Relaxed structures from a DFT study of interstitial O near the interface of amorphous HfO2 on amorphous InGaZnO4

They can include metastable forms and reference structures, such as a clean host or a free molecule. Learned potentials proposed many of the starting structures, and made any amorphous part.

A periodic cell (Ga20Hf40In20O161Zn20, charge +2), relaxed in r2SCAN:
261
Lattice="11 0 0 0 11 0 0 0 26.3517" pbc="T T T"
O 7.873 1.007 0.09
O 6.067 8.398 0.106
In 1.72 9.316 0.236
O 4.357 5.734 0.434
O 5.162 0.11 0.489
Ga 0.881 4.353 0.716
O 3.438 8.276 0.685
In 9.535 2.204 0.889
O 10.394 5.617 0.921
Zn 5.226 2.058 1
O 0.203 7.979 1.113
Zn 6.971 7.488 1.604
O 7.614 9.785 1.566
O 7.177 5.417 1.687
In 4.833 9.578 1.836
O 0.749 10.309 1.847
In 1.88 1.057 1.92
In 9.707 9.582 1.859
Zn 7.262 0.614 2.05
O 0.736 2.85 1.976
O 1.851 5.37 1.995
O 3.658 2.167 2.2
In 3.635 6.61 2.248
O 6.649 2.433 2.337
Ga 8.992 5.521 2.252
O 8.776 7.469 2.291
Ga 0.643 6.773 2.462
O 9.247 0.859 2.634
O 9.222 3.674 2.653
O 5.365 7.762 2.791
Zn 2.954 3.784 2.911
Zn 6.21 4.213 2.94
O 3.206 10.456 2.852
O 1.972 7.837 3.125
O 5.867 10.902 3.382
O 4.514 4.882 3.469
O 10.449 5.951 3.648
Ga 1.611 9.624 3.583
Zn 4.228 0.953 3.719
In 0.105 3.861 3.794
Zn 8.173 2.46 3.878
O 10.326 9.303 3.921
O 1.219 0.633 4.096
O 7.656 6.004 4.524
In 9.122 7.619 4.527
In 10.19 0.386 4.597
O 1.992 4.01 4.593
In 5.787 7.212 4.776
Ga 6.839 10.402 4.842
O 3.669 6.829 4.935
O 6.759 3.293 5.012
O 7.293 8.675 4.98
O 8.165 0.703 5.228
O 10.181 2.652 5.191
O 3.734 1.748 5.392
O 2.059 9.444 5.439
In 3.644 4.818 5.567
Ga 7.258 4.829 5.888
In 2.017 0.635 6.093
Zn 5.42 2.177 6.066
Ga 2.989 8.014 6.122
O 5.967 0.094 6.331
O 5.632 5.616 6.325
O 9.906 7.534 6.484
O 10.954 10.752 6.496
O 4.753 8.466 6.715
Zn 0.385 8.808 6.774
Ga 10.623 3.069 6.94
Ga 7.728 0.988 7.088
O 0.065 4.779 7.433
O 8.329 4.901 7.39
O 1.817 7.44 7.4
Ga 4.869 10.142 7.471
O 0.989 1.938 7.605
O 3.277 4.513 7.594
Ga 9.753 6.11 7.59
O 6.446 2.258 7.704
Zn 5.536 6.96 7.747
O 3.138 10.735 7.707
O 9.178 2.179 7.761
Zn 1.731 5.621 8.096
O 8.443 10.606 8.075
In 10.392 0.402 8.435
O 7.191 7.26 8.69
O 0.583 9.541 8.836
In 7.793 3.477 8.919
O 5.73 10.406 9.061
Zn 2.007 2.28 9.168
Ga 2.362 10.002 9.247
Ga 4.181 4.534 9.284
O 4.513 6.439 9.295
O 10.247 6.681 9.336
In 7.566 9.18 9.252
Zn 5.493 1.409 9.431
O 3.924 2.674 9.555
O 6.09 4.469 10.042
O 3.622 8.895 9.986
O 2.394 5.399 10.128
Ga 10.893 8.339 10.073
O 2.146 0.467 10.288
O 7.165 1.96 10.265
O 10.097 0.947 10.4
O 8.989 3.979 10.6
In 6.33 6.586 10.561
Ga 3.144 7.141 10.558
O 9.268 9.044 10.601
Ga 9.62 5.699 10.783
O 1.349 2.761 10.959
Ga 4.923 9.85 11.03
O 1.38 7.893 11.087
O 6.478 8.76 11.092
O 5.053 0.676 11.294
In 8.312 0.657 11.336
Zn 0.637 0.592 11.554
In 3.376 1.844 11.572
O 8.176 6.441 11.639
Zn 6.769 3.367 11.7
Ga 1.7 4.417 11.654
O 10.98 5.209 11.918
O 4.547 6.754 11.929
O 3.497 3.922 12.16
In 9.853 3.235 12.446
In 8.57 8.454 12.544
O 0.269 9.938 12.566
O 4.24 9.452 12.737
O 7.908 2.174 12.872
Ga 4.468 5.216 12.922
Ga 1.032 8.306 12.966
O 8.078 10.512 13.005
O 10.746 1.544 13.183
O 6.211 4.546 13.196
O 2.635 1.008 13.323
O 10.368 7.471 13.377
Zn 5.49 8.228 13.396
O 2 6.663 13.457
O 1.149 3.903 13.592
Zn 7.781 5.826 13.721
O 7.195 7.651 13.853
Zn 10.229 10.707 13.932
O 9.359 4.591 14.009
Hf 0.203 5.71 14.134
Zn 3.234 10.287 14.102
Hf 1.393 2.097 14.442
Hf 7.4 0.977 14.585
O 1.838 8.83 14.728
O 4.253 5.465 14.769
O 5.621 2.263 15.029
Hf 2.977 7.1 15.274
O 4.704 8.194 15.252
Hf 5.713 4.227 15.399
O 8.929 10.881 15.375
O 0.649 0.31 15.498
O 6.041 10.82 15.632
O 8.377 2.368 15.713
O 7.347 5.308 15.748
O 2.832 2.579 15.839
O 1.623 5.625 15.837
O 0.046 2.798 15.918
O 10.177 5.997 15.929
O 3.326 10.681 16.014
Hf 9.216 4.227 16.214
Hf 4.467 1.232 16.426
Hf 9.975 1.136 16.559
Hf 5.837 9.046 16.693
Hf 1.31 9.727 16.686
O 7.523 8.001 16.859
O 2.405 7.832 17.132
O 10.81 8.247 17.109
O 5.542 4.274 17.367
Hf 0.573 6.389 17.447
Hf 1.71 3.338 17.462
O 10.831 4.306 17.689
Hf 6.906 6.187 17.828
O 5.118 7.379 17.793
O 10.502 10.592 17.784
O 5.799 1.382 17.939
O 8.308 4.608 17.982
Hf 9.07 8.749 18.129
O 3.459 2.305 18.244
O 9.329 1.953 18.29
O 2.292 10.248 18.318
O 5.127 9.847 18.481
O 7.946 10.372 18.48
O 1.026 1.927 18.616
O 2.031 5.12 18.553
Hf 5.231 3.044 19.044
Hf 3.547 8.491 18.996
O 8.132 7.156 19.135
O 10.541 6.15 19.33
Hf 9.755 3.731 19.353
O 4.446 5.332 19.497
Hf 9.726 0.382 19.631
Hf 6.351 0.181 19.711
Hf 2.557 0.816 19.655
O 5.775 5.682 19.686
O 1.671 7.771 19.682
O 10.007 9.047 19.926
O 6.938 2.352 19.993
O 4.561 1.215 20.301
Hf 1.334 5.785 20.368
O 0.596 0.191 20.622
O 8.534 4.71 20.61
O 2.977 9.929 20.605
O 0.367 4.049 20.723
O 4.264 7.689 20.705
O 9.766 2.123 20.753
O 8.141 0.106 20.865
Hf 9.215 6.628 20.938
O 5.009 3.674 21.019
Hf 0.814 9.124 21.039
O 2.35 2.164 21.281
O 5.987 9.951 21.444
Hf 7.204 3.506 21.667
Hf 4.622 5.798 21.72
O 0.142 7.048 21.735
Hf 0.436 2.224 21.834
O 7.888 7.847 21.818
O 2.517 5.907 21.976
Hf 4.171 9.235 22.25
O 6.518 5.307 22.316
Hf 4.134 2.258 22.352
Hf 7.913 9.784 22.373
O 2.082 8.679 22.604
O 10.078 9.575 22.553
O 4.003 0.224 22.849
O 6.124 2.27 22.938
O 9.011 5.787 22.901
O 5.062 7.401 23.109
O 8.533 3.045 23.184
O 4.077 4.28 23.197
O 0.665 0.804 23.436
O 0.341 3.362 23.497
Hf 1.493 6.967 23.466
Hf 7.284 6.755 23.588
O 8.534 0.17 23.991
O 7.296 8.773 24.11
O 3.281 2.117 24.323
Hf 9.667 4.398 24.303
Hf 10.415 10.428 24.358
O 3.943 9.267 24.529
O 6.12 0.264 24.598
Hf 7.335 1.958 24.576
O 0.082 6.009 24.618
O 2.94 6.342 24.683
Hf 4.116 0.229 24.905
O 5.873 5.832 24.888
O 0.6 8.619 24.876
Hf 1.194 2.072 25.003
Hf 4.001 4.337 25.176
O 8.456 6.304 25.319
Hf 4.551 7.416 25.346
O 8.282 3.531 25.648
O 5.586 3.081 25.73
Hf 7.275 10.002 25.796
O 10.77 0.836 25.892
O 10.759 3.38 25.907
Hf 10.137 7.258 25.881
O 9.301 9.262 25.911
O 2.271 3.688 26.014
O 2.361 0.386 26.118
Zn 6.894 4.814 26.224

A periodic cell (Ga20Hf40In20O161Zn20), relaxed in r2SCAN:
261
Lattice="11 0 0 0 11 0 0 0 26.3517" pbc="T T T"
O 7.92 1.026 0.064
O 6.082 8.384 0.101
In 1.747 9.285 0.268
O 5.19 0.1 0.509
O 4.425 5.696 0.458
Ga 0.876 4.329 0.729
O 3.47 8.249 0.697
In 9.568 2.143 0.908
O 10.378 5.578 0.895
Zn 5.254 2.04 1.038
O 0.218 7.944 1.133
O 7.635 9.767 1.534
Zn 6.99 7.48 1.597
O 7.197 5.409 1.684
In 4.864 9.559 1.843
In 1.892 1.035 1.924
In 9.707 9.56 1.868
O 0.757 10.282 1.863
O 0.751 2.834 1.994
O 1.855 5.362 1.99
Zn 7.285 0.594 2.06
O 3.664 2.153 2.216
Ga 9.004 5.501 2.247
In 3.655 6.594 2.228
O 8.797 7.448 2.302
O 6.645 2.418 2.382
Ga 0.664 6.762 2.49
O 9.279 0.828 2.64
O 9.23 3.65 2.656
O 5.385 7.74 2.793
O 3.213 10.436 2.846
Zn 2.957 3.769 2.919
Zn 6.204 4.215 2.921
O 1.995 7.824 3.142
O 5.857 10.859 3.4
O 4.511 4.884 3.474
Ga 1.62 9.614 3.586
Zn 4.239 0.928 3.726
O 10.464 5.926 3.65
In 0.107 3.842 3.801
Zn 8.143 2.457 3.872
O 10.34 9.292 3.932
O 1.226 0.635 4.093
O 7.666 6.003 4.534
In 9.128 7.611 4.519
In 10.19 0.385 4.589
O 1.995 4.018 4.596
In 5.801 7.214 4.775
O 3.686 6.844 4.949
Ga 6.841 10.401 4.855
O 6.756 3.303 5.027
O 7.306 8.675 4.995
O 8.162 0.714 5.221
O 10.188 2.644 5.2
O 3.732 1.748 5.386
O 2.064 9.45 5.441
In 3.648 4.833 5.561
Ga 7.258 4.832 5.898
In 2.014 0.649 6.089
Zn 5.41 2.196 6.068
Ga 3.002 8.03 6.129
O 5.961 0.117 6.327
O 5.637 5.629 6.33
O 9.92 7.533 6.47
O 10.958 10.754 6.478
O 4.756 8.503 6.716
Zn 0.392 8.811 6.767
Ga 10.62 3.076 6.946
Ga 7.71 1.013 7.086
O 0.063 4.789 7.426
O 8.327 4.92 7.399
O 1.821 7.444 7.391
Ga 4.863 10.176 7.481
O 0.989 1.947 7.595
O 3.27 4.514 7.577
Ga 9.754 6.122 7.588
O 6.44 2.29 7.697
Zn 5.545 6.993 7.734
O 3.125 10.753 7.706
O 9.169 2.194 7.756
O 8.428 10.605 8.033
Zn 1.728 5.63 8.095
In 10.376 0.398 8.402
O 7.181 7.307 8.687
O 0.581 9.551 8.814
In 7.784 3.493 8.925
O 5.722 10.461 9.057
Zn 1.993 2.305 9.17
Ga 4.18 4.563 9.261
O 4.483 6.471 9.253
O 10.234 6.701 9.324
In 7.529 9.233 9.268
Ga 2.352 10.032 9.256
Zn 5.46 1.438 9.465
O 3.902 2.719 9.578
O 6.073 4.507 10.014
O 3.619 8.941 9.999
O 2.373 5.432 10.101
Ga 10.87 8.366 10.061
O 2.125 0.504 10.28
O 10.101 0.932 10.349
O 7.158 1.98 10.26
In 6.294 6.63 10.549
Ga 3.122 7.177 10.534
O 8.991 3.999 10.598
O 9.243 9.057 10.586
Ga 9.585 5.729 10.773
O 1.306 2.811 10.933
O 1.367 7.939 11.055
O 6.435 8.79 11.085
Ga 4.888 9.893 11.103
O 4.998 0.724 11.321
In 8.353 0.717 11.348
Zn 0.626 0.608 11.549
In 3.327 1.89 11.611
Ga 1.648 4.465 11.623
O 8.141 6.478 11.613
Zn 6.745 3.371 11.686
O 10.961 5.288 11.903
O 4.511 6.784 11.875
O 3.402 3.966 12.206
In 9.846 3.284 12.484
In 8.546 8.475 12.539
O 0.213 9.939 12.535
O 4.199 9.477 12.791
O 7.896 2.213 12.866
Ga 4.416 5.275 12.887
O 7.944 10.514 12.934
Ga 1.028 8.345 12.95
O 10.664 1.506 13.085
O 6.152 4.563 13.136
O 2.492 1.047 13.314
O 1.991 6.715 13.396
O 10.349 7.523 13.383
Zn 5.5 8.319 13.474
O 0.984 3.897 13.598
Zn 7.686 5.83 13.71
O 7.185 7.651 13.858
Zn 10.198 10.704 13.928
O 9.251 4.671 13.975
Hf 0.182 5.769 14.122
Zn 3.247 10.403 14.151
Hf 7.266 0.955 14.526
Hf 1.245 2.09 14.5
O 4.244 5.521 14.726
O 1.845 8.889 14.72
O 5.475 2.17 14.794
Hf 3.003 7.19 15.222
Hf 5.596 4.128 15.316
O 4.728 8.264 15.315
O 8.812 10.819 15.3
O 0.519 0.294 15.496
O 10.614 2.676 15.664
O 1.629 5.76 15.73
O 5.997 10.844 15.717
O 8.094 2.305 15.77
O 2.593 2.579 15.909
O 7.177 5.173 15.902
O 10.16 5.954 15.918
Hf 9.182 4.155 16.128
O 3.236 10.841 16.052
Hf 9.771 1.062 16.533
Hf 4.545 1.316 16.502
Hf 1.344 9.784 16.698
Hf 5.938 9.005 16.761
O 7.675 8.09 16.858
O 4.905 3.566 17.034
O 2.49 7.866 17.127
O 10.889 8.227 17.109
Hf 0.609 6.327 17.387
O 0.065 4.19 17.5
Hf 1.962 3.312 17.685
O 5.275 7.353 17.816
O 10.538 10.602 17.8
O 8.576 4.622 17.945
Hf 7.023 6.121 17.95
O 5.895 1.316 18.035
Hf 9.161 8.773 18.116
O 9.367 1.962 18.298
O 3.465 2.025 18.351
O 2.302 10.202 18.379
O 2.174 5.16 18.5
O 5.156 9.804 18.534
O 8.039 10.419 18.51
O 1.027 2.059 18.892
Hf 3.563 8.445 18.918
Hf 5.312 3.057 19.096
O 6.104 4.904 19.137
O 8.278 7.165 19.15
Hf 10.044 3.734 19.251
O 10.71 6.041 19.29
Hf 9.751 0.413 19.652
O 1.672 7.852 19.725
Hf 6.371 0.158 19.752
Hf 2.614 0.737 19.766
O 3.749 6.369 19.871
O 10.038 9.004 19.97
O 6.923 2.341 20.164
O 4.635 1.168 20.435
Hf 1.556 5.858 20.363
O 8.772 4.686 20.511
O 4.452 7.464 20.629
O 3.121 9.839 20.644
O 0.597 0.143 20.655
O 9.778 2.192 20.765
O 4.37 3.753 20.81
O 0.58 4.073 20.751
O 8.18 0.089 20.918
Hf 9.339 6.591 20.888
Hf 0.801 9.116 21.092
O 2.375 1.963 21.442
O 6.026 9.822 21.468
Hf 7.609 3.474 21.659
O 0.202 7.018 21.746
Hf 4.589 5.573 21.757
O 7.989 7.763 21.831
Hf 0.476 2.286 21.852
O 6.545 5.185 22.137
O 2.529 5.886 22.133
Hf 4.213 2.261 22.343
Hf 4.202 9.274 22.358
Hf 7.968 9.703 22.38
O 2.128 8.676 22.648
O 10.128 9.506 22.597
O 4.094 0.204 22.903
O 6.229 2.404 22.889
O 8.977 5.593 22.852
O 5.082 7.381 23.117
O 8.764 2.86 23.227
O 4.165 4.223 23.264
O 0.641 0.807 23.46
O 0.453 3.39 23.537
Hf 7.272 6.679 23.519
Hf 1.524 6.966 23.518
O 8.546 0.082 24.008
O 7.3 8.71 24.101
O 3.299 2.079 24.339
Hf 9.715 4.381 24.332
Hf 10.438 10.41 24.384
O 6.152 0.283 24.601
Hf 7.379 1.946 24.557
O 0.088 6.004 24.625
O 3.982 9.27 24.571
O 5.902 5.791 24.85
O 2.956 6.335 24.761
O 0.627 8.611 24.916
Hf 4.155 0.244 24.962
Hf 1.227 2.042 25.008
Hf 4.023 4.322 25.25
O 8.482 6.323 25.25
Hf 4.61 7.395 25.326
O 8.255 3.574 25.584
O 5.58 3.055 25.768
Hf 7.309 9.989 25.785
O 10.82 0.789 25.931
O 10.761 3.324 25.929
Hf 10.14 7.248 25.889
O 9.321 9.237 25.917
O 2.281 3.666 26.048
O 2.393 0.361 26.154
Zn 6.889 4.813 26.227

A periodic cell (Ga20Hf40In20O161Zn20), relaxed in r2SCAN:
261
Lattice="11 0 0 0 11 0 0 0 26.3517" pbc="T T T"
O 7.841 1.052 0.067
O 6.014 8.386 0.128
In 1.697 9.286 0.254
O 4.354 5.682 0.448
O 5.161 0.068 0.469
Ga 0.802 4.32 0.723
O 3.414 8.244 0.681
In 9.51 2.125 0.92
O 10.309 5.569 0.866
Zn 5.203 2.009 1.005
O 0.183 7.932 1.13
O 7.601 9.777 1.535
Zn 6.946 7.484 1.606
O 7.146 5.414 1.697
In 4.822 9.549 1.829
In 1.853 1.026 1.911
In 9.667 9.54 1.874
O 0.72 10.271 1.867
O 0.703 2.82 1.988
O 1.799 5.349 1.985
Zn 7.235 0.589 2.074
O 3.622 2.145 2.198
Ga 8.959 5.502 2.247
In 3.619 6.581 2.217
O 8.756 7.449 2.306
O 6.584 2.408 2.37
Ga 0.64 6.766 2.494
O 9.23 0.845 2.67
O 9.193 3.655 2.663
O 5.337 7.735 2.802
O 3.187 10.439 2.833
Zn 2.924 3.766 2.906
Zn 6.175 4.197 2.937
O 1.977 7.816 3.145
O 5.826 10.847 3.415
O 4.479 4.872 3.474
O 10.436 5.926 3.641
Ga 1.61 9.608 3.591
Zn 4.217 0.937 3.715
In 0.081 3.84 3.799
Zn 8.123 2.43 3.857
O 10.311 9.287 3.938
O 1.218 0.614 4.101
O 7.658 5.988 4.525
In 9.111 7.602 4.53
In 10.187 0.374 4.612
O 1.973 4.002 4.593
In 5.779 7.19 4.773
Ga 6.825 10.385 4.861
O 6.758 3.283 5.023
O 3.666 6.816 4.972
O 7.284 8.656 4.999
O 8.163 0.683 5.241
O 10.206 2.628 5.215
O 3.74 1.746 5.393
O 2.071 9.435 5.446
In 3.638 4.799 5.565
Ga 7.271 4.814 5.893
In 2.026 0.629 6.095
Zn 5.429 2.163 6.083
Ga 3.005 8.015 6.149
O 5.649 5.607 6.328
O 5.974 0.095 6.35
O 9.928 7.528 6.474
O 10.969 10.749 6.51
O 4.77 8.469 6.727
Zn 0.395 8.808 6.79
Ga 10.654 3.066 6.955
Ga 7.75 0.986 7.101
O 0.097 4.781 7.43
O 8.367 4.899 7.377
O 1.828 7.448 7.424
Ga 4.886 10.138 7.496
O 1.019 1.931 7.624
O 3.294 4.495 7.589
Ga 9.784 6.114 7.592
O 6.487 2.269 7.702
Zn 5.594 6.968 7.74
O 3.153 10.738 7.705
O 9.212 2.17 7.769
Zn 1.759 5.622 8.115
O 8.474 10.606 8.091
In 10.418 0.41 8.457
O 7.248 7.261 8.684
In 7.84 3.488 8.93
O 0.61 9.561 8.858
O 5.772 10.425 9.06
Zn 2.071 2.265 9.171
Ga 4.23 4.534 9.272
O 4.566 6.43 9.27
O 10.324 6.709 9.318
In 7.6 9.179 9.274
Ga 2.395 9.997 9.254
Zn 5.543 1.417 9.437
O 3.97 2.676 9.556
O 3.688 8.892 9.922
O 6.148 4.463 10.012
O 2.445 5.402 10.096
Ga 10.947 8.353 10.112
O 2.221 0.463 10.304
O 7.229 1.971 10.273
O 10.134 0.945 10.431
O 9.176 3.97 10.497
Ga 3.203 7.151 10.538
In 6.384 6.57 10.566
O 9.311 9.043 10.631
Ga 9.728 5.699 10.761
O 1.388 2.748 10.957
Ga 4.943 9.869 11.04
O 1.46 7.917 11.091
O 6.499 8.764 11.075
In 8.333 0.627 11.349
O 5.136 0.696 11.313
Zn 0.705 0.602 11.556
In 3.447 1.83 11.604
Ga 1.78 4.405 11.623
O 8.259 6.407 11.59
Zn 6.731 3.295 11.723
O 0.104 5.243 11.888
O 4.582 6.737 11.882
O 3.571 3.933 12.11
In 9.944 3.204 12.354
In 8.633 8.421 12.585
O 0.377 9.963 12.583
O 4.178 9.425 12.674
O 7.99 2.169 12.859
Ga 4.478 5.243 12.945
Ga 1.16 8.346 13.001
O 8.139 10.491 13.026
O 6.201 4.521 13.13
O 10.86 1.568 13.184
O 10.473 7.492 13.332
Zn 5.49 8.206 13.322
O 2.756 1.022 13.386
O 2.119 6.73 13.522
O 1.29 3.93 13.577
Zn 7.808 5.74 13.633
O 7.189 7.56 13.745
O 9.502 4.577 13.903
Zn 10.322 10.736 13.931
Hf 0.335 5.736 14.092
Zn 3.378 10.267 14.19
Hf 1.494 2.132 14.454
Hf 7.483 0.994 14.599
O 4.324 5.55 14.775
O 1.871 8.874 14.817
O 5.723 2.327 15.049
O 4.689 8.356 15.131
Hf 3.071 7.164 15.424
O 9.053 10.94 15.364
Hf 5.754 4.282 15.453
O 0.723 0.36 15.558
O 7.478 5.137 15.563
O 8.488 2.359 15.711
O 6.114 10.914 15.66
O 10.253 6.042 15.834
O 2.912 2.664 15.854
O 0.126 2.83 15.893
O 1.699 5.633 15.89
Hf 9.302 4.246 16.062
O 3.471 10.733 16.099
Hf 4.547 1.329 16.483
Hf 10.046 1.197 16.588
O 7.672 8.677 16.624
Hf 5.796 9.126 16.646
Hf 1.227 9.739 16.724
O 10.724 8.294 17.098
O 2.209 7.899 17.205
O 5.782 7.058 17.307
O 5.536 4.127 17.41
Hf 0.548 6.442 17.417
Hf 1.77 3.419 17.461
O 4.337 7.215 17.467
O 10.887 4.362 17.617
O 8.386 4.481 17.84
O 10.427 10.634 17.871
Hf 8.988 8.884 18.043
O 5.738 1.333 18.093
O 9.327 2.027 18.307
O 3.407 2.291 18.279
O 2.206 10.315 18.346
Hf 6.926 5.725 18.418
O 2.081 5.169 18.592
O 5.165 9.671 18.573
O 0.975 2.054 18.657
O 7.945 10.528 18.687
O 8.098 7.254 19
Hf 3.376 8.565 19.046
Hf 5.113 3.121 19.234
Hf 9.815 3.836 19.277
O 10.544 6.098 19.29
Hf 9.534 0.527 19.677
Hf 2.461 0.893 19.686
O 1.544 7.81 19.746
Hf 6.242 0.154 19.79
O 5.637 5.242 19.767
O 9.892 8.822 20.035
O 6.791 2.536 20.184
O 8.381 4.911 20.293
O 4.487 1.255 20.397
Hf 1.331 5.791 20.384
O 0.375 0.203 20.622
O 4.166 7.585 20.621
O 2.912 9.96 20.628
O 9.554 2.334 20.792
O 4.029 3.782 20.836
O 0.345 4.072 20.762
Hf 9.227 6.796 20.799
O 8.031 0.212 21.039
Hf 0.656 9.152 21.093
O 2.178 1.976 21.429
O 5.923 9.866 21.467
Hf 4.575 5.692 21.614
Hf 7.577 3.568 21.747
O 0.07 7.004 21.777
O 7.848 7.794 21.848
Hf 0.29 2.268 21.904
O 2.476 5.922 22.013
Hf 4.073 2.318 22.35
O 6.425 5.174 22.273
Hf 4.098 9.202 22.258
Hf 7.839 9.752 22.431
O 2.005 8.682 22.613
O 10.017 9.52 22.601
O 8.86 5.44 22.738
O 3.98 0.203 22.852
O 6.143 2.457 22.868
O 5.01 7.354 23.073
O 4.083 4.273 23.241
O 8.713 2.81 23.286
O 0.52 0.807 23.463
O 0.389 3.397 23.546
Hf 7.193 6.663 23.516
Hf 1.472 6.95 23.467
O 8.46 0.057 24.058
O 7.175 8.717 24.124
O 3.207 2.092 24.318
Hf 9.62 4.411 24.352
Hf 10.349 10.391 24.41
O 3.915 9.242 24.511
O 6.073 0.298 24.561
Hf 7.269 1.985 24.571
O 0.042 5.995 24.594
O 2.898 6.335 24.73
Hf 4.079 0.217 24.879
O 5.858 5.838 24.887
O 0.564 8.602 24.906
Hf 1.145 2.036 25.01
O 8.485 6.317 25.148
Hf 3.926 4.333 25.201
Hf 4.55 7.403 25.312
O 8.142 3.624 25.584
O 5.498 3.057 25.745
Hf 7.222 10.008 25.792
O 10.668 3.301 25.93
Hf 10.111 7.247 25.871
O 9.248 9.21 25.919
O 10.76 0.76 25.951
O 2.188 3.669 26.02
O 2.342 0.353 26.125
Zn 6.739 4.787 26.273
